Relaxed structures from a DFT study of Mg on Al's site next to a vacancy of Al in AlN (P63mc)

They can include metastable forms and reference structures, such as a clean host or a free molecule. Learned potentials proposed many of the starting structures, and made any amorphous part.

A periodic cell (Al148MgN150, net moment 2 μB), relaxed in r2SCAN:
299
Lattice="15.5355 0 0 -7.7677 13.4541 0 0 0 14.9367" pbc="T T T"
Al -0.004 1.792 0
Al 3.103 1.797 0.003
Al 6.205 1.805 0.01
Al 9.327 1.82 0.013
Al 12.426 1.816 0.001
Al -1.55 4.488 0.006
Al 1.553 4.481 0.003
Al 4.657 4.483 0.005
Al 7.762 4.494 0.007
Al 10.874 4.487 0
Al -3.111 7.173 0.004
Al -0.008 7.154 0.012
Al 3.111 7.163 0.01
Al 6.218 7.167 0.007
Al 9.319 7.175 0.002
Al 1.538 9.799 0.01
Al -4.665 9.866 0.004
Al -1.562 9.862 0.019
Al 4.685 9.86 0.013
Al 7.768 9.866 0
Al 6.231 12.546 0.001
Al -6.211 12.56 0.006
Al -3.131 12.562 0.012
Al -0.067 12.579 0.01
N 0 1.795 1.901
N 3.105 1.795 1.902
N 6.209 1.797 1.907
N 9.315 1.802 1.913
N 12.429 1.799 1.905
N -1.552 4.486 1.905
N 1.553 4.484 1.902
N 4.658 4.484 1.904
N 7.763 4.488 1.906
N 10.873 4.487 1.902
N -3.108 7.175 1.903
N -0.003 7.17 1.908
N 3.106 7.171 1.907
N 6.213 7.171 1.906
N 9.32 7.175 1.903
N -4.662 9.867 1.903
N -1.558 9.865 1.913
N 1.548 9.852 1.912
N 4.664 9.858 1.913
N 7.768 9.865 1.902
N -6.213 12.559 1.905
N -3.114 12.559 1.908
N -0.016 12.561 1.912
N 6.218 12.557 1.905
N 3.099 12.553 2.015
Al 1.55 0.898 2.491
Al 4.656 0.899 2.495
Al 7.768 0.903 2.496
Al 10.873 0.891 2.495
Al 13.978 0.895 2.487
Al -0.002 3.586 2.491
Al 3.105 3.587 2.493
Al 6.212 3.59 2.495
Al 9.32 3.592 2.494
Al 12.427 3.587 2.491
Al -1.558 6.276 2.496
Al 1.552 6.275 2.495
Al 4.661 6.277 2.495
Al 7.767 6.279 2.495
Al 10.872 6.278 2.491
Al -3.113 8.967 2.495
Al -0.006 8.963 2.5
Al 3.112 8.968 2.496
Al 6.216 8.967 2.494
Al 9.319 8.969 2.491
Al -4.666 11.66 2.496
Al -1.563 11.659 2.5
Al 1.555 11.662 2.496
Al 4.653 11.663 2.495
Al 7.766 11.66 2.491
N 1.553 0.898 4.391
N 4.657 0.898 4.393
N 7.764 0.897 4.397
N 10.873 0.912 4.405
N 13.982 0.898 4.39
N 0 3.588 4.391
N 3.106 3.588 4.393
N 6.212 3.589 4.394
N 9.318 3.594 4.393
N 12.428 3.593 4.391
N -1.556 6.279 4.394
N 1.552 6.276 4.393
N 4.66 6.277 4.394
N 7.767 6.279 4.393
N 10.873 6.28 4.391
N -3.111 8.968 4.393
N -0.004 8.965 4.398
N 3.105 8.967 4.397
N 6.218 8.965 4.393
N 9.321 8.969 4.391
N -4.663 11.659 4.394
N -1.56 11.66 4.398
N 1.535 11.651 4.407
N 4.672 11.653 4.405
N 7.771 11.659 4.391
Al 3.105 12.557 4.95
Al -0.001 1.794 4.978
Al 3.104 1.795 4.982
Al 6.21 1.796 4.979
Al 9.32 1.8 4.977
Al 12.429 1.798 4.977
Al -1.554 4.484 4.979
Al 1.552 4.483 4.982
Al 4.659 4.484 4.982
Al 7.766 4.487 4.981
Al 10.874 4.486 4.979
Al -3.11 7.175 4.981
Al -0.002 7.171 4.981
Al 3.106 7.173 4.979
Al 6.214 7.174 4.981
Al 9.32 7.176 4.98
Al -4.664 9.866 4.981
Al -1.559 9.864 4.979
Al 1.55 9.864 4.983
Al 4.664 9.864 4.977
Al 7.768 9.866 4.979
Al -6.216 12.558 4.979
Al -3.113 12.559 4.981
Al -0.004 12.556 4.983
Al 6.217 12.558 4.977
N 0.002 1.796 6.878
N 3.106 1.795 6.881
N 6.209 1.797 6.878
N 9.317 1.8 6.876
N 12.433 1.799 6.876
N -1.552 4.486 6.879
N 1.553 4.485 6.881
N 4.659 4.484 6.881
N 7.765 4.486 6.88
N 10.874 4.487 6.878
N -3.109 7.176 6.881
N -0.001 7.172 6.88
N 3.106 7.171 6.878
N 6.214 7.174 6.88
N 9.321 7.176 6.88
N -4.662 9.866 6.881
N -1.558 9.865 6.878
N 1.552 9.864 6.889
N 4.663 9.861 6.876
N 7.769 9.866 6.878
N -6.213 12.559 6.879
N -3.111 12.559 6.88
N -0.003 12.558 6.889
N 3.106 12.557 6.871
N 6.22 12.56 6.876
Al 10.876 0.902 7.447
Al 4.665 11.66 7.447
Al 1.552 0.898 7.468
Al 4.658 0.899 7.469
Al 7.765 0.905 7.456
Al 13.984 0.899 7.462
Al -0.001 3.588 7.468
Al 3.106 3.588 7.47
Al 6.213 3.59 7.468
Al 9.321 3.592 7.466
Al 12.428 3.591 7.464
Al -1.556 6.277 7.468
Al 1.553 6.277 7.469
Al 4.661 6.278 7.468
Al 7.767 6.279 7.468
Al 10.873 6.279 7.469
Al -3.111 8.968 7.469
Al -0.006 8.965 7.459
Al 3.112 8.964 7.456
Al 6.217 8.968 7.465
Al 9.32 8.969 7.469
Al -4.663 11.66 7.468
Al -1.561 11.658 7.459
Al 1.557 11.663 7.453
Al 7.769 11.66 7.464
N 10.873 0.906 9.347
N 4.667 11.656 9.347
N 1.554 0.898 9.368
N 4.662 0.897 9.37
N 7.767 0.904 9.353
N 13.984 0.899 9.36
N 0 3.589 9.368
N 3.106 3.588 9.37
N 6.213 3.589 9.368
N 9.321 3.594 9.364
N 12.428 3.594 9.362
N -1.555 6.28 9.367
N 1.553 6.281 9.37
N 4.661 6.279 9.368
N 7.768 6.28 9.367
N 10.874 6.28 9.369
N -3.109 8.969 9.371
N -0.008 8.969 9.357
N 3.112 8.967 9.353
N 6.218 8.967 9.364
N 9.321 8.969 9.369
N -4.661 11.66 9.367
N -1.559 11.655 9.357
N 1.558 11.664 9.387
N 7.772 11.658 9.362
Al 9.321 1.799 9.944
Al 12.431 1.799 9.944
Al 1.555 9.863 9.91
Al 4.664 9.865 9.944
Al -0.003 12.561 9.91
Al 3.12 12.565 9.917
Al 6.219 12.558 9.944
Al -0.001 1.794 9.957
Al 3.106 1.794 9.959
Al 6.215 1.796 9.955
Al -1.554 4.485 9.954
Al 1.553 4.485 9.959
Al 4.66 4.485 9.956
Al 7.767 4.487 9.956
Al 10.875 4.486 9.956
Al -3.109 7.174 9.957
Al -0.002 7.175 9.953
Al 3.109 7.176 9.955
Al 6.215 7.175 9.956
Al 9.32 7.176 9.958
Al -4.663 9.867 9.957
Al -1.557 9.865 9.954
Al 7.768 9.867 9.956
Al -6.215 12.558 9.954
Al -3.109 12.557 9.953
N 9.313 1.812 11.841
N 12.446 1.816 11.837
N 1.551 9.622 11.791
N 4.671 9.851 11.841
N 6.241 12.563 11.837
N -0.214 12.679 11.791
N 3.34 12.693 11.796
N 0.003 1.796 11.857
N 3.107 1.795 11.859
N 6.208 1.805 11.857
N -1.549 4.487 11.853
N 1.554 4.486 11.859
N 4.658 4.484 11.856
N 7.764 4.49 11.855
N 10.875 4.488 11.858
N -3.109 7.174 11.859
N -0.007 7.165 11.855
N 3.112 7.166 11.857
N 6.215 7.171 11.855
N 9.32 7.176 11.858
N -4.664 9.867 11.859
N -1.565 9.861 11.86
N 7.77 9.867 11.858
N -6.211 12.561 11.853
N -3.121 12.558 11.855
Al 1.553 0.899 12.448
Al 13.982 0.898 12.446
Al 0 3.587 12.448
Al 3.105 3.588 12.448
Al 7.768 6.28 12.45
Al 4.658 0.899 12.45
Al 7.776 0.958 12.48
Al 10.876 0.984 12.48
Al 6.211 3.599 12.45
Al 9.318 3.604 12.453
Al 12.434 3.6 12.452
Al -1.562 6.27 12.451
Al 1.553 6.277 12.45
Al 4.669 6.272 12.45
Al 10.871 6.279 12.451
Al -0.055 8.94 12.481
Al 3.163 8.948 12.48
Al -3.123 8.961 12.453
Al 6.226 8.96 12.453
Al 9.319 8.968 12.451
Al -1.607 11.628 12.481
Al 4.736 11.619 12.48
Al -4.673 11.658 12.451
Al 7.78 11.66 12.452
N 1.554 0.899 14.348
N 13.981 0.898 14.346
N 10.871 1.048 14.316
N 0.001 3.589 14.348
N 3.106 3.588 14.348
N 6.209 3.593 14.349
N 9.305 3.615 14.349
N 12.441 3.615 14.348
N -1.557 6.277 14.349
N 4.662 6.273 14.349
N 7.767 6.279 14.348
N 10.873 6.283 14.348
N 6.229 8.943 14.349
N 9.323 8.967 14.348
N 4.789 11.582 14.316
N -4.665 11.659 14.349
N 7.797 11.659 14.348
N 4.657 0.899 14.351
N 7.76 0.914 14.36
N 1.553 6.276 14.351
N -0.027 8.938 14.358
N -3.112 8.968 14.351
N 3.117 8.956 14.36
N -1.595 11.655 14.358
N 1.428 11.589 14.509
Mg 3.142 12.578 14.885

A periodic cell (Al148MgN150, charge -1, net moment 3 μB), relaxed in r2SCAN:
299
Lattice="15.5355 0 0 -7.7677 13.4541 0 0 0 14.9367" pbc="T T T"
Al -0.001 1.794 0.001
Al 3.105 1.794 0.001
Al 6.212 1.791 0.003
Al 9.32 1.79 0.003
Al 12.428 1.793 0.002
Al -1.554 4.484 0
Al 1.552 4.484 0.001
Al 4.656 4.483 0.001
Al -0.001 7.176 0.001
Al 3.103 7.176 0.003
Al -1.554 9.867 0.002
Al 1.552 9.866 0.003
Al 4.656 9.868 0.003
Al -6.216 12.559 0
Al -3.108 12.558 0.001
Al -0.002 12.557 0.003
Al 3.105 12.557 0.003
Al 6.212 12.558 0.002
N -0.001 1.794 1.901
N 3.105 1.794 1.9
N 6.213 1.791 1.899
N 9.32 1.788 1.898
N 12.428 1.793 1.9
N -1.553 4.484 1.898
N 1.552 4.484 1.9
N 4.656 4.483 1.896
N 7.766 4.484 1.893
N 10.878 4.481 1.891
N -3.103 7.177 1.892
N 0 7.177 1.899
N 3.103 7.178 1.899
N 6.212 7.175 1.893
N 9.319 7.175 1.876
N -4.658 9.87 1.892
N -1.552 9.868 1.9
N 1.552 9.867 1.902
N 4.654 9.869 1.898
N 7.765 9.872 1.891
N -6.215 12.56 1.898
N -3.107 12.558 1.899
N -0.001 12.557 1.902
N 3.105 12.557 1.901
N 6.212 12.559 1.9
Al 1.553 0.897 2.492
Al 4.66 0.898 2.492
Al 7.766 0.898 2.494
Al 10.873 0.897 2.492
Al 13.981 0.897 2.492
Al -0.001 3.589 2.492
Al 3.107 3.589 2.493
Al 6.213 3.589 2.486
Al 9.32 3.588 2.481
Al 12.427 3.588 2.488
Al -1.554 6.278 2.487
Al 1.553 6.279 2.492
Al 4.66 6.278 2.486
Al 7.769 6.28 2.492
Al 10.872 6.279 2.471
Al -3.108 8.97 2.483
Al -0.001 8.969 2.492
Al 3.107 8.969 2.494
Al 6.213 8.97 2.481
Al 9.319 8.968 2.471
Al -4.662 11.661 2.487
Al -1.555 11.661 2.492
Al 1.553 11.661 2.493
Al 4.659 11.66 2.492
Al 7.767 11.66 2.488
N 1.553 0.898 4.391
N 4.658 0.897 4.389
N 7.767 0.897 4.391
N 10.876 0.896 4.388
N 13.982 0.898 4.39
N 0 3.588 4.391
N 3.105 3.587 4.392
N 6.206 3.584 4.375
N 9.328 3.582 4.369
N 12.432 3.586 4.385
N -1.549 6.277 4.383
N 1.552 6.278 4.389
N 4.652 6.275 4.375
N 7.77 6.281 4.393
N 10.886 6.274 4.362
N -3.105 8.972 4.38
N 0 8.97 4.39
N 3.106 8.97 4.391
N 6.211 8.98 4.369
N 9.322 8.983 4.362
N -4.661 11.667 4.383
N -1.554 11.662 4.39
N 1.553 11.661 4.391
N 4.659 11.663 4.388
N 7.767 11.666 4.385
Al 0 1.795 4.981
Al 3.107 1.795 4.982
Al 6.212 1.799 4.984
Al 9.322 1.798 4.982
Al 12.427 1.795 4.98
Al -1.555 4.486 4.98
Al 1.554 4.485 4.982
Al 4.665 4.488 4.982
Al 7.769 4.473 4.989
Al 10.871 4.485 4.967
Al -3.106 7.175 4.969
Al 0 7.175 4.98
Al 3.109 7.173 4.984
Al 6.204 7.184 4.989
Al 9.337 7.186 4.972
Al -4.661 9.869 4.969
Al -1.555 9.867 4.979
Al 1.554 9.866 4.982
Al 4.664 9.867 4.982
Al 7.765 9.864 4.967
Al -6.215 12.557 4.98
Al -3.109 12.559 4.98
Al -0.001 12.559 4.982
Al 3.107 12.558 4.981
Al 6.214 12.557 4.98
N 7.771 4.36 6.838
N 6.107 7.242 6.838
N 9.446 7.249 6.821
N 0 1.795 6.88
N 3.103 1.794 6.882
N 6.201 1.774 6.88
N 9.334 1.771 6.88
N 12.431 1.793 6.88
N -1.553 4.484 6.881
N 1.551 4.483 6.882
N 4.659 4.485 6.882
N 10.875 4.479 6.863
N -3.074 7.181 6.862
N 0.001 7.176 6.879
N 3.082 7.176 6.881
N -4.64 9.894 6.862
N -1.549 9.87 6.878
N 1.551 9.869 6.88
N 4.646 9.89 6.88
N 7.762 9.871 6.863
N -6.215 12.559 6.881
N -3.107 12.559 6.879
N 0 12.555 6.88
N 3.106 12.558 6.88
N 6.214 12.561 6.88
Al 10.882 6.296 7.43
Al 9.339 8.968 7.43
Al 1.552 0.897 7.47
Al 4.657 0.894 7.469
Al 7.767 0.899 7.464
Al 10.879 0.893 7.469
Al 13.982 0.898 7.468
Al -0.002 3.588 7.47
Al 3.112 3.591 7.47
Al 6.227 3.581 7.463
Al 9.314 3.577 7.459
Al 12.421 3.592 7.466
Al -1.55 6.281 7.469
Al 1.549 6.278 7.469
Al 4.66 6.295 7.463
Mg 7.801 6.299 7.454
Al -3.108 8.97 7.456
Al 0 8.969 7.466
Al 3.108 8.969 7.464
Al 6.2 8.97 7.459
Al -4.658 11.664 7.469
Al -1.555 11.662 7.466
Al 1.554 11.661 7.467
Al 4.658 11.667 7.469
Al 7.767 11.653 7.466
N 11.061 6.172 9.303
N 9.322 9.185 9.303
N 1.552 0.897 9.371
N 4.656 0.895 9.371
N 7.766 0.891 9.37
N 10.878 0.891 9.372
N 13.983 0.898 9.369
N -0.002 3.588 9.371
N 3.106 3.588 9.372
N 6.208 3.57 9.374
N 9.324 3.565 9.373
N 12.431 3.576 9.37
N -1.54 6.281 9.371
N 1.548 6.277 9.371
N 4.641 6.283 9.374
N -3.096 8.977 9.364
N 0.001 8.971 9.369
N 3.101 8.972 9.37
N 6.195 8.985 9.373
N -4.653 11.672 9.371
N -1.553 11.662 9.369
N 1.552 11.66 9.37
N 4.656 11.667 9.372
N 7.758 11.67 9.37
N 7.593 6.179 9.461
Al -0.001 1.794 9.958
Al 3.106 1.795 9.957
Al 6.211 1.787 9.958
Al 9.322 1.781 9.959
Al 12.428 1.788 9.959
Al 7.777 4.438 9.997
Al -1.559 4.486 9.956
Al 1.553 4.484 9.957
Al 4.669 4.49 9.956
Al 10.858 4.452 9.976
Al -3.085 7.2 9.976
Al 0.005 7.178 9.961
Al 3.098 7.177 9.958
Al 6.178 7.208 9.997
Al -4.629 9.874 9.976
Al -1.547 9.871 9.957
Al 1.552 9.868 9.957
Al 4.649 9.874 9.959
Al 7.731 9.87 9.976
Al -6.216 12.553 9.956
Al -3.103 12.562 9.961
Al 0 12.557 9.957
Al 3.104 12.556 9.96
Al 6.208 12.562 9.959
N -0.002 1.794 11.859
N 3.105 1.793 11.859
N 6.21 1.784 11.861
N 9.322 1.784 11.862
N 12.428 1.79 11.86
N 7.766 4.448 11.89
N -1.555 4.484 11.858
N 1.551 4.485 11.859
N 4.659 4.484 11.862
N 10.874 4.47 11.866
N -3.098 7.18 11.865
N -0.001 7.177 11.861
N 3.096 7.178 11.861
N 6.181 7.194 11.89
N -4.653 9.873 11.865
N -1.554 9.867 11.858
N 1.55 9.868 11.859
N 4.651 9.873 11.862
N 7.754 9.875 11.866
N -6.216 12.558 11.858
N -3.107 12.557 11.861
N -0.002 12.554 11.859
N 3.103 12.556 11.861
N 6.21 12.56 11.86
N 9.317 7.174 12.01
Al 1.552 0.897 12.447
Al 4.657 0.895 12.449
Al 7.765 0.894 12.449
Al 10.874 0.894 12.45
Al 13.981 0.897 12.45
Al -0.001 3.588 12.447
Al 3.106 3.588 12.446
Al 12.429 3.584 12.449
Al -1.552 6.277 12.449
Al 1.549 6.278 12.449
Al 7.75 6.269 12.4
Al 10.875 6.274 12.424
Al -0.002 8.97 12.449
Al 3.103 8.97 12.449
Al 9.316 8.973 12.424
Al -4.662 11.663 12.449
Al -1.555 11.66 12.449
Al 1.551 11.66 12.449
Al 4.657 11.662 12.45
Al 7.764 11.664 12.449
Al 6.207 3.577 12.456
Al 9.322 3.578 12.463
Al 4.647 6.279 12.456
Al -3.108 8.97 12.455
Al 6.205 8.976 12.463
N 1.552 0.898 14.347
N 4.657 0.896 14.348
N 7.766 0.894 14.348
N 10.875 0.895 14.349
N 13.981 0.898 14.349
N -0.001 3.587 14.347
N 3.102 3.586 14.346
N 12.432 3.583 14.347
N -1.551 6.277 14.347
N 1.55 6.278 14.348
N 7.753 6.271 14.333
N 10.885 6.271 14.343
N -3.105 8.971 14.35
N -0.001 8.97 14.348
N 3.103 8.97 14.348
N 9.319 8.984 14.343
N -4.661 11.665 14.347
N -1.554 11.66 14.348
N 1.552 11.66 14.349
N 4.658 11.663 14.349
N 7.765 11.667 14.347
N 6.206 3.581 14.353
N 9.323 3.581 14.357
N 4.649 6.276 14.353
N 6.208 8.976 14.357
Al 7.763 4.486 14.929
Al 10.877 4.483 14.932
Al -3.108 7.174 14.931
Al 6.213 7.173 14.929
Al 9.314 7.172 14.896
Al -4.663 9.868 14.931
Al 7.766 9.87 14.932

A periodic cell (Al148MgN150, charge -2, net moment 2 μB), relaxed in r2SCAN:
299
Lattice="15.5355 0 0 -7.7677 13.4541 0 0 0 14.9367" pbc="T T T"
Al -1.552 4.488 0.004
Al 4.657 4.483 0.005
Al 7.761 4.493 0.005
Al -3.108 7.177 0
Al 6.217 7.167 0.005
Al 9.32 7.176 0.002
Al -4.661 9.866 0
Al -6.211 12.558 0.004
N -0.002 1.794 1.902
N 3.102 1.795 1.902
N 6.205 1.8 1.903
N 9.316 1.805 1.907
N 12.43 1.801 1.904
N -1.553 4.485 1.906
N 1.551 4.481 1.902
N 4.656 4.483 1.907
N 7.763 4.489 1.908
N 10.873 4.488 1.902
N -3.109 7.175 1.903
N -0.004 7.165 1.902
N 3.107 7.165 1.903
N 6.214 7.17 1.908
N 9.32 7.176 1.904
N 1.55 9.845 1.896
N -4.663 9.866 1.903
N -1.559 9.864 1.899
N 4.666 9.857 1.907
N 7.769 9.865 1.902
N -6.215 12.559 1.906
N -3.119 12.56 1.902
N -0.021 12.566 1.896
N 6.22 12.557 1.904
N 3.109 12.559 2.014
Al 1.55 0.897 2.49
Al 4.658 0.897 2.487
Al 7.766 0.897 2.479
Al 10.871 0.889 2.488
Al 13.975 0.894 2.485
Al -0.002 3.586 2.49
Al 3.103 3.587 2.491
Al 6.211 3.588 2.492
Al 9.319 3.588 2.489
Al 12.426 3.586 2.489
Al -1.555 6.278 2.491
Al 1.551 6.277 2.487
Al 4.658 6.277 2.492
Al 7.767 6.279 2.494
Al 10.874 6.279 2.49
Al -3.107 8.97 2.486
Al -0.002 8.967 2.479
Al 3.106 8.969 2.479
Al 6.213 8.968 2.489
Al 9.32 8.97 2.49
Al -4.663 11.661 2.491
Al -1.557 11.662 2.479
Al 1.553 11.661 2.458
Al 4.651 11.662 2.488
Al 7.765 11.661 2.489
N 1.552 0.898 4.392
N 4.656 0.898 4.389
N 7.763 0.899 4.384
N 10.873 0.914 4.4
N 13.982 0.898 4.39
N -0.001 3.588 4.392
N 3.104 3.587 4.393
N 6.211 3.589 4.392
N 9.318 3.595 4.39
N 12.428 3.593 4.391
N -1.556 6.278 4.391
N 1.551 6.276 4.389
N 4.66 6.277 4.392
N 7.768 6.28 4.394
N 10.874 6.28 4.391
N -3.111 8.968 4.388
N -0.006 8.964 4.382
N 3.106 8.966 4.384
N 6.218 8.964 4.39
N 9.322 8.969 4.391
N -4.663 11.659 4.391
N -1.562 11.659 4.382
N 1.535 11.65 4.381
N 4.674 11.651 4.4
N 7.771 11.659 4.391
Al 3.099 12.553 4.939
Al -0.003 1.793 4.979
Al 3.106 1.793 4.982
Al 6.214 1.792 4.977
Al 9.317 1.796 4.974
Al 12.425 1.795 4.977
Al -1.555 4.486 4.98
Al 1.552 4.486 4.982
Al 4.659 4.484 4.982
Al 7.766 4.485 4.98
Al 10.873 4.485 4.979
Al -3.107 7.177 4.98
Al -0.001 7.177 4.978
Al 3.104 7.177 4.977
Al 6.213 7.175 4.98
Al 9.321 7.176 4.981
Al -4.66 9.866 4.98
Al -1.553 9.867 4.973
Al 1.548 9.868 4.969
Al 4.66 9.863 4.974
Al 7.767 9.866 4.979
Al -6.214 12.557 4.98
Al -3.107 12.557 4.978
Al -0.002 12.554 4.969
Al 6.213 12.555 4.977
N 0.001 1.795 6.879
N 3.107 1.794 6.882
N 6.21 1.795 6.874
N 9.316 1.799 6.87
N 12.431 1.798 6.876
N -1.553 4.487 6.879
N 1.553 4.486 6.882
N 4.659 4.484 6.88
N 7.765 4.486 6.878
N 10.874 4.487 6.877
N -3.108 7.177 6.879
N 0 7.175 6.875
N 3.105 7.173 6.874
N 6.213 7.174 6.878
N 9.321 7.176 6.88
N -4.661 9.866 6.879
N -1.555 9.866 6.869
N 1.551 9.864 6.865
N 4.662 9.86 6.87
N 7.769 9.865 6.877
N -6.213 12.558 6.879
N -3.108 12.558 6.875
N -0.004 12.558 6.865
N 3.102 12.555 6.856
N 6.218 12.559 6.876
Al 1.553 0.897 7.472
Al 4.664 0.895 7.475
Al 7.767 0.892 7.469
Al 10.869 0.893 7.451
Al 13.98 0.897 7.467
Al -0.001 3.589 7.472
Al 3.106 3.588 7.474
Al 6.213 3.584 7.471
Al 9.319 3.586 7.468
Al 12.427 3.589 7.468
Al -1.551 6.283 7.472
Al 1.553 6.284 7.475
Al 4.656 6.281 7.471
Al 7.766 6.278 7.47
Al 10.876 6.28 7.471
Al -3.102 8.973 7.472
Al 0.003 8.975 7.473
Al 3.101 8.972 7.469
Al 6.211 8.97 7.468
Al 9.322 8.971 7.471
Al -4.657 11.662 7.472
Al -1.548 11.661 7.473
Al 1.549 11.658 7.47
Al 4.654 11.659 7.451
Al 7.767 11.66 7.468
N 10.871 0.902 9.345
N 4.662 11.656 9.345
N 1.553 0.898 9.37
N 4.662 0.897 9.372
N 7.769 0.903 9.35
N 13.981 0.898 9.362
N -0.001 3.588 9.37
N 3.105 3.588 9.371
N 6.213 3.589 9.366
N 9.321 3.595 9.363
N 12.427 3.592 9.363
N -1.554 6.28 9.368
N 1.553 6.281 9.372
N 4.66 6.278 9.366
N 7.768 6.28 9.367
N 10.875 6.28 9.369
N -3.108 8.97 9.369
N -0.005 8.972 9.357
N 3.112 8.969 9.35
N 6.22 8.967 9.363
N 9.322 8.97 9.369
N -4.66 11.661 9.368
N -1.555 11.656 9.357
N 1.551 11.66 9.362
N 7.77 11.658 9.363
Al 3.092 12.549 9.94
Al -0.004 1.793 9.962
Al 3.11 1.792 9.964
Al 6.224 1.787 9.972
Al 9.314 1.791 9.951
Al 12.421 1.791 9.95
Al -1.555 4.488 9.96
Al 1.552 4.49 9.964
Al 4.661 4.486 9.962
Al 7.766 4.484 9.959
Al 10.873 4.484 9.96
Al -3.104 7.179 9.962
Al 0.002 7.191 9.972
Al 3.105 7.189 9.972
Al 6.212 7.176 9.959
Al 9.321 7.176 9.96
Al -4.657 9.868 9.962
Al -1.544 9.873 9.966
Al 1.556 9.878 10.023
Al 4.653 9.863 9.951
Al 7.766 9.866 9.96
Al -6.213 12.555 9.96
Al -3.093 12.552 9.972
Al 0.01 12.555 10.023
Al 6.207 12.553 9.95
N 9.305 1.822 11.84
N 12.438 1.814 11.841
N 1.568 9.692 11.831
N 4.676 9.84 11.84
N 6.235 12.557 11.841
N -0.144 12.658 11.831
N 3.325 12.684 11.8
N -0.003 1.793 11.86
N 3.103 1.794 11.862
N 6.197 1.831 11.864
N -1.556 4.483 11.856
N 1.551 4.482 11.862
N 4.659 4.485 11.859
N 7.763 4.496 11.857
N 10.872 4.49 11.86
N 3.13 7.143 11.864
N -3.113 7.175 11.861
N -0.02 7.152 11.863
N 6.221 7.168 11.857
N 9.321 7.176 11.859
N -4.665 9.863 11.861
N -1.562 9.862 11.861
N 7.77 9.863 11.86
N -6.218 12.557 11.856
N -3.138 12.553 11.863
Al 1.551 0.895 12.447
Al 4.67 0.892 12.442
Al 7.762 0.888 12.445
Al 13.97 0.891 12.445
Al -0.003 3.588 12.447
Al 3.107 3.588 12.447
Al 1.553 6.29 12.442
Al -3.101 8.974 12.449
Al 0.022 8.987 12.443
Al 3.095 8.97 12.445
Al -1.528 11.672 12.443
Al 10.853 0.96 12.472
Al 6.21 3.597 12.452
Al 9.312 3.595 12.451
Al 12.428 3.594 12.452
Al -1.558 6.277 12.451
Al 4.666 6.272 12.452
Al 7.769 6.28 12.451
Al 10.874 6.281 12.451
Al 6.215 8.959 12.451
Al 9.322 8.969 12.451
Al 4.703 11.611 12.472
Al -4.665 11.659 12.451
Al 7.772 11.658 12.452
N 13.979 0.896 14.347
N 10.869 1.051 14.313
N 4.79 11.58 14.313
N 1.551 0.898 14.35
N 4.653 0.901 14.35
N 7.755 0.927 14.356
N -0.001 3.587 14.35
N 3.105 3.587 14.35
N 6.208 3.6 14.355
N 9.304 3.62 14.351
N 12.439 3.614 14.35
N -1.562 6.272 14.352
N 1.553 6.271 14.35
N 4.667 6.268 14.355
N 7.769 6.28 14.351
N 10.872 6.283 14.351
N -0.028 8.931 14.351
N 3.126 8.945 14.356
N 6.233 8.94 14.351
N -3.115 8.966 14.352
N 9.323 8.966 14.351
N -4.672 11.658 14.352
N -1.602 11.656 14.351
N 7.796 11.658 14.35
N 1.437 11.594 14.543
Al -0.007 1.791 14.934
Al 3.104 1.795 14.935
Al 6.208 1.803 14.934
Al 9.318 1.814 14.935
Al 12.419 1.812 14.932
Al 1.552 4.483 14.935
Al 10.872 4.486 14.934
Al -0.008 7.163 14.932
Al 3.111 7.167 14.934
Al 1.54 9.811 14.9
Al -1.551 9.869 14.928
Al 4.675 9.855 14.935
Al 7.767 9.864 14.934
Al 6.225 12.541 14.932
Al -3.123 12.558 14.932
Al -0.056 12.575 14.9
Mg 3.132 12.573 14.875
